Relaxed structures: Pnnm NiSb2(101) on I4/mmm Rb2HgO2(001)

2 cells of NiSb2(101) on 5 of Rb2HgO2(001), with [11-1] along [2-10]; the film is strained by +2.7% and +0.2% in the plane and −0.9% along its normal. The learned potential PET-MAD placed the film on the substrate, for up to three pairs of terminations. DFT then relaxed up to 6 Å on each side of the interface, with the rest of the substrate held and the rest of the film rigid, and the same atoms of each slab alone.

The interface (15 Hg, 16 Ni, 30 O, 30 Rb and 32 Sb atoms), relaxed in r2SCAN+rVV10:
123
Lattice="4.0872 8.1744 0 -8.1744 4.0872 0 0 0 46.08" pbc="T T F"
Rb -2.037 2.052 6.966
Rb -6.124 6.139 6.966
Rb -2.037 6.139 6.966
Rb 2.05 6.139 6.966
Rb -2.037 10.226 6.966
O -8.166 4.098 7.466
O -4.078 4.098 7.466
O 0.009 4.098 7.466
O -4.079 8.185 7.466
O 0.009 8.185 7.466
Hg 0.004 0.006 9.436
Hg -4.083 4.093 9.436
Hg 0.004 4.093 9.436
Hg -4.083 8.18 9.436
Hg 0.004 8.18 9.436
O 0 0 11.405
O -4.087 4.087 11.405
O 0 4.087 11.405
O -4.087 8.174 11.405
O 0 8.174 11.405
Rb -2.044 2.044 11.807
Rb -6.131 6.131 11.807
Rb -2.044 6.131 11.807
Rb 2.044 6.131 11.807
Rb -2.044 10.218 11.807
Rb 0 0 14.166
Rb -4.087 4.087 14.166
Rb 0 4.087 14.166
Rb -4.087 8.174 14.166
Rb 0 8.174 14.166
O -2.044 2.044 14.568
O -6.131 6.131 14.568
O -2.044 6.131 14.568
O 2.044 6.131 14.568
O -2.044 10.218 14.568
Hg -2.044 2.044 16.552
Hg -6.131 6.131 16.552
Hg -2.044 6.131 16.552
Hg 2.044 6.131 16.552
Hg -2.044 10.218 16.552
O -2.044 2.044 18.536
O -6.131 6.131 18.536
O -2.044 6.131 18.536
O 2.044 6.131 18.536
O -2.044 10.218 18.536
Rb 0 0 18.938
Rb -4.087 4.087 18.938
Rb 0 4.087 18.938
Rb -4.087 8.174 18.938
Rb 0 8.174 18.938
Rb -2.044 2.044 21.297
Rb -6.131 6.131 21.297
Rb -2.044 6.131 21.297
Rb 2.044 6.131 21.297
Rb -2.044 10.218 21.297
O -4.083 4.089 21.674
O -0.004 4.09 21.67
O -4.081 8.177 21.69
O 0 8.173 21.711
O 4.087 8.173 21.68
Hg -4.1 4.073 23.641
Hg -0.03 4.081 23.637
Hg 4.055 8.154 23.648
Hg -4.072 8.166 23.659
Hg -0.017 8.152 23.682
O -4.126 4.058 25.595
O -0.046 4.061 25.59
O -0.036 8.136 25.637
O 4.028 8.14 25.602
O -4.083 8.151 25.614
Rb -6.184 6.121 26
Rb -2.11 2.02 26.142
Rb 2.041 6.049 26.151
Rb -2.064 6.069 26.173
Rb -2.07 10.24 26.183
Sb 0.032 2.036 29.33
Sb -4.637 5.868 29.347
Sb 1.465 7.929 29.334
Sb -2.015 8.172 29.354
Ni -2.25 5.723 30.116
Ni -6.317 7.679 30.095
Ni 3.868 7.763 30.089
Ni -0.188 9.737 30.101
Sb 0.229 5.557 30.349
Sb -2.383 3.176 30.361
Sb -5.909 3.519 30.359
Sb -4.434 9.302 30.358
Sb -6.7 6.598 32.243
Sb 2.916 8.399 32.238
Sb -0.572 8.643 32.245
Sb -3.219 6.358 32.257
Ni -2.779 2.122 32.785
Ni -6.85 4.116 32.786
Ni -0.722 6.158 32.78
Ni -4.827 8.255 32.788
Sb -0.873 3.679 33.45
Sb -4.392 4.011 33.455
Sb 1.736 6.058 33.45
Sb -2.919 9.812 33.451
Sb -7.332 4.975 35.188
Sb -1.201 7.019 35.188
Sb -4.693 7.278 35.19
Sb 1.438 9.322 35.19
Ni -0.778 2.733 35.921
Ni -4.883 4.83 35.924
Ni 1.247 6.874 35.924
Ni -2.821 8.864 35.921
Sb 1.134 4.383 36.34
Sb -2.363 4.658 36.337
Sb -0.91 10.514 36.34
Sb -4.407 10.789 36.337
Sb -1.416 1.585 38.235
Sb -6.079 5.365 38.238
Sb 0.052 7.409 38.238
Sb -3.46 7.716 38.235
Ni 0.44 3.219 38.375
Ni -3.616 5.169 38.378
Ni 2.515 7.212 38.378
Ni -1.604 9.35 38.375
Sb -3.875 2.745 39.232
Sb 2.255 4.788 39.232
Sb -1.222 5.003 39.23
Sb -3.266 11.134 39.23

The strained slab of Pnnm NiSb2(101) alone (16 Ni and 32 Sb atoms), relaxed in r2SCAN+rVV10:
48
Lattice="4.0872 8.1744 0 -8.1744 4.0872 0 0 0 23.04" pbc="T T F"
Sb -0.022 2.005 6.514
Sb -4.71 5.853 6.513
Sb 1.42 7.897 6.513
Sb -2.066 8.136 6.514
Ni -2.315 5.696 7.297
Ni -6.375 7.655 7.295
Ni 3.815 7.739 7.297
Ni -0.244 9.699 7.295
Sb -2.433 3.138 7.563
Sb -5.96 3.5 7.562
Sb 0.171 5.543 7.562
Sb -4.476 9.269 7.563
Sb -3.285 6.319 9.441
Sb -6.774 6.573 9.439
Sb 2.846 8.363 9.441
Sb -0.644 8.617 9.439
Ni -2.851 2.088 10.006
Ni -6.924 4.087 10.004
Ni -0.793 6.131 10.004
Ni -4.895 8.219 10.006
Sb -0.952 3.643 10.646
Sb -4.472 3.982 10.647
Sb 1.659 6.026 10.647
Sb -2.995 9.774 10.646
Sb -7.534 4.9 12.376
Sb -1.404 6.944 12.376
Sb -4.896 7.203 12.378
Sb 1.235 9.246 12.378
Ni -0.98 2.658 13.109
Ni -5.086 4.755 13.112
Ni 1.044 6.799 13.112
Ni -3.024 8.789 13.109
Sb 0.931 4.308 13.528
Sb -2.566 4.583 13.525
Sb -1.113 10.439 13.528
Sb -4.609 10.714 13.525
Sb -1.619 1.51 15.422
Sb -6.282 5.29 15.426
Sb -0.151 7.334 15.426
Sb -3.662 7.641 15.422
Ni 0.237 3.144 15.563
Ni -3.818 5.094 15.566
Ni 2.312 7.137 15.566
Ni -1.806 9.275 15.563
Sb -4.078 2.669 16.42
Sb 2.053 4.713 16.42
Sb -1.425 4.928 16.418
Sb -3.468 11.059 16.418
